Relaxed structures: P42/mnm FeF2(110) on Pn-3m SiC2N4(100)

2 cells of FeF2(110) on 1 of SiC2N4(100), with [001] along [010]; the film is strained by +1.7% and −0.3% in the plane and +0.1% along its normal. The learned potential PET-MAD placed the film on the substrate, for up to three pairs of terminations. DFT then relaxed up to 6 Å on each side of the interface, with the rest of the substrate held and the rest of the film rigid, and the same atoms of each slab alone.

The interface (12 C, 56 F, 28 Fe, 24 N and 6 Si atoms), relaxed in r2SCAN+rVV10:
126
Lattice="6.6394 0 0 0 6.6394 0 0 0 56" pbc="T T F"
N 6.245 0.364 7.364
C 5.954 1.145 8.185
N 5.714 2.079 9.065
Si 4.479 2.368 10.031
N 3.153 1.408 10.271
C 2.099 1.256 10.858
N 4.383 3.797 10.897
C 5.116 4.765 11.042
N 5.746 5.757 11.222
N 1.054 1.085 11.409
Si 0.052 0.044 12.293
N 5.674 0.966 13.224
N 0.966 5.674 13.224
C 4.98 1.66 13.918
C 1.66 4.98 13.918
N 4.286 2.354 14.612
N 2.354 4.286 14.612
Si 3.32 3.32 15.578
N 2.354 2.354 16.543
N 4.286 4.286 16.543
C 1.66 1.66 17.237
C 4.98 4.98 17.237
N 0.966 0.966 17.931
N 5.674 5.674 17.931
Si 0 0 18.897
N 5.674 0.966 19.863
N 0.966 5.674 19.863
C 4.98 1.66 20.557
C 1.66 4.98 20.557
N 4.286 2.354 21.251
N 2.354 4.286 21.251
Si 3.363 3.363 22.212
N 4.367 4.411 23.059
N 2.452 2.428 23.273
C 1.825 1.487 23.666
C 4.766 5.34 23.694
N 1.2 0.52 24.044
N 5.184 6.309 24.307
Si 0.028 6.532 25.059
C 1.807 4.82 25.802
N 0.557 5.101 25.819
N 2.949 4.526 25.891
F 6.432 1.019 26.218
F 3.182 1.226 26.732
Fe 4.844 1.285 27.84
F 5.066 3.262 27.757
F 4.993 5.923 27.84
Fe 0.013 4.628 27.869
Fe 3.351 4.56 27.868
F 1.559 3.223 28.018
Fe 1.685 1.263 28.052
F 1.67 5.946 28.234
F 6.546 1.267 29.142
F 3.369 1.352 29.278
F 3.352 4.524 29.838
F 6.6 4.587 29.855
Fe 6.618 1.264 31.148
Fe 1.65 4.59 31.129
Fe 3.311 1.281 31.211
F 1.628 2.597 31.162
F 4.986 2.595 31.207
Fe 4.975 4.587 31.172
F 1.645 6.584 31.154
F 4.967 6.58 31.177
F 3.311 4.589 32.455
F 6.63 4.589 32.455
F 3.311 1.27 33.149
F 6.63 1.27 33.149
Fe 1.651 1.269 34.437
Fe 4.97 1.269 34.437
F 1.65 3.294 34.434
F 4.97 3.294 34.434
Fe 3.31 4.589 34.437
Fe 6.63 4.589 34.437
F 1.65 5.885 34.439
F 4.97 5.885 34.439
F 3.311 1.27 35.724
F 6.63 1.27 35.724
F 3.311 4.59 36.419
F 6.63 4.59 36.419
Fe 3.31 1.27 37.706
Fe 6.63 1.27 37.706
F 1.65 2.565 37.709
F 4.97 2.565 37.709
Fe 1.651 4.589 37.706
Fe 4.97 4.589 37.706
F 1.65 6.614 37.704
F 4.97 6.614 37.704
F 3.311 4.589 38.994
F 6.63 4.589 38.994
F 3.311 1.27 39.688
F 6.63 1.27 39.688
Fe 1.651 1.269 40.976
Fe 4.97 1.269 40.976
F 1.65 3.294 40.974
F 4.97 3.294 40.974
Fe 3.31 4.589 40.976
Fe 6.63 4.589 40.976
F 1.65 5.885 40.979
F 4.97 5.885 40.979
F 3.311 1.27 42.264
F 6.63 1.27 42.264
F 3.311 4.59 42.958
F 6.63 4.59 42.958
F 1.65 2.585 44.212
F 4.97 2.585 44.212
Fe 1.653 4.589 44.178
Fe 4.973 4.589 44.178
F 1.651 6.594 44.212
F 4.97 6.594 44.212
Fe 3.309 1.27 44.253
Fe 6.629 1.27 44.253
F 3.314 4.586 45.457
F 6.633 4.586 45.457
F 3.308 1.277 46.203
F 6.628 1.277 46.203
Fe 0 4.593 47.395
Fe 3.32 4.593 47.395
Fe 1.665 1.272 47.63
Fe 4.985 1.272 47.63
F 1.661 3.378 47.594
F 4.98 3.378 47.594
F 1.658 5.808 47.588
F 4.978 5.808 47.588
F 0.007 1.269 48.687
F 3.327 1.269 48.687

The strained slab of P42/mnm FeF2(110) alone (56 F and 28 Fe atoms), relaxed in r2SCAN+rVV10:
84
Lattice="6.6394 0 0 0 6.6394 0 0 0 35.84" pbc="T T F"
F 3.312 1.262 6.909
F 6.631 1.262 6.909
Fe 1.648 1.265 7.965
Fe 4.967 1.265 7.965
F 1.646 3.368 7.978
F 4.965 3.368 7.979
F 1.646 5.801 7.983
F 4.965 5.801 7.983
Fe 3.306 4.585 8.201
Fe 6.626 4.584 8.201
F 3.296 1.266 9.422
F 6.616 1.266 9.422
F 3.299 4.581 10.13
F 6.619 4.581 10.13
Fe 3.297 1.263 11.373
Fe 6.616 1.263 11.372
F 1.637 2.597 11.408
F 4.957 2.596 11.409
Fe 1.639 4.582 11.422
Fe 4.959 4.582 11.422
F 1.637 6.568 11.408
F 4.957 6.568 11.407
F 3.299 4.583 12.668
F 6.618 4.583 12.668
F 3.299 1.264 13.362
F 6.619 1.264 13.362
Fe 1.639 1.263 14.649
Fe 4.958 1.263 14.649
F 1.639 3.287 14.647
F 4.958 3.287 14.647
Fe 3.298 4.582 14.649
Fe 6.618 4.582 14.649
F 1.639 5.878 14.652
F 4.958 5.878 14.652
F 3.299 1.263 15.937
F 6.618 1.263 15.937
F 3.299 4.583 16.631
F 6.619 4.583 16.631
Fe 3.298 1.263 17.919
Fe 6.618 1.263 17.919
F 1.639 2.558 17.922
F 4.958 2.558 17.922
Fe 1.639 4.582 17.919
Fe 4.958 4.582 17.919
F 1.639 6.607 17.917
F 4.958 6.607 17.917
F 3.299 4.583 19.207
F 6.618 4.583 19.207
F 3.299 1.264 19.901
F 6.619 1.264 19.901
Fe 1.639 1.263 21.189
Fe 4.958 1.263 21.189
F 1.639 3.287 21.186
F 4.958 3.287 21.186
Fe 3.298 4.582 21.189
Fe 6.618 4.582 21.189
F 1.639 5.878 21.191
F 4.958 5.878 21.191
F 3.299 1.263 22.476
F 6.618 1.263 22.476
F 3.299 4.583 23.171
F 6.619 4.583 23.171
F 1.639 2.578 24.425
F 4.958 2.578 24.425
Fe 1.641 4.582 24.391
Fe 4.961 4.582 24.391
F 1.639 6.588 24.425
F 4.958 6.588 24.425
Fe 3.297 1.263 24.466
Fe 6.617 1.263 24.466
F 3.302 4.579 25.669
F 6.622 4.579 25.669
F 3.296 1.27 26.416
F 6.616 1.27 26.416
Fe 3.308 4.586 27.608
Fe 6.628 4.586 27.608
Fe 1.653 1.265 27.843
Fe 4.973 1.265 27.843
F 1.649 3.371 27.807
F 4.968 3.371 27.807
F 1.646 5.801 27.801
F 4.966 5.801 27.801
F 3.315 1.262 28.899
F 6.635 1.262 28.899
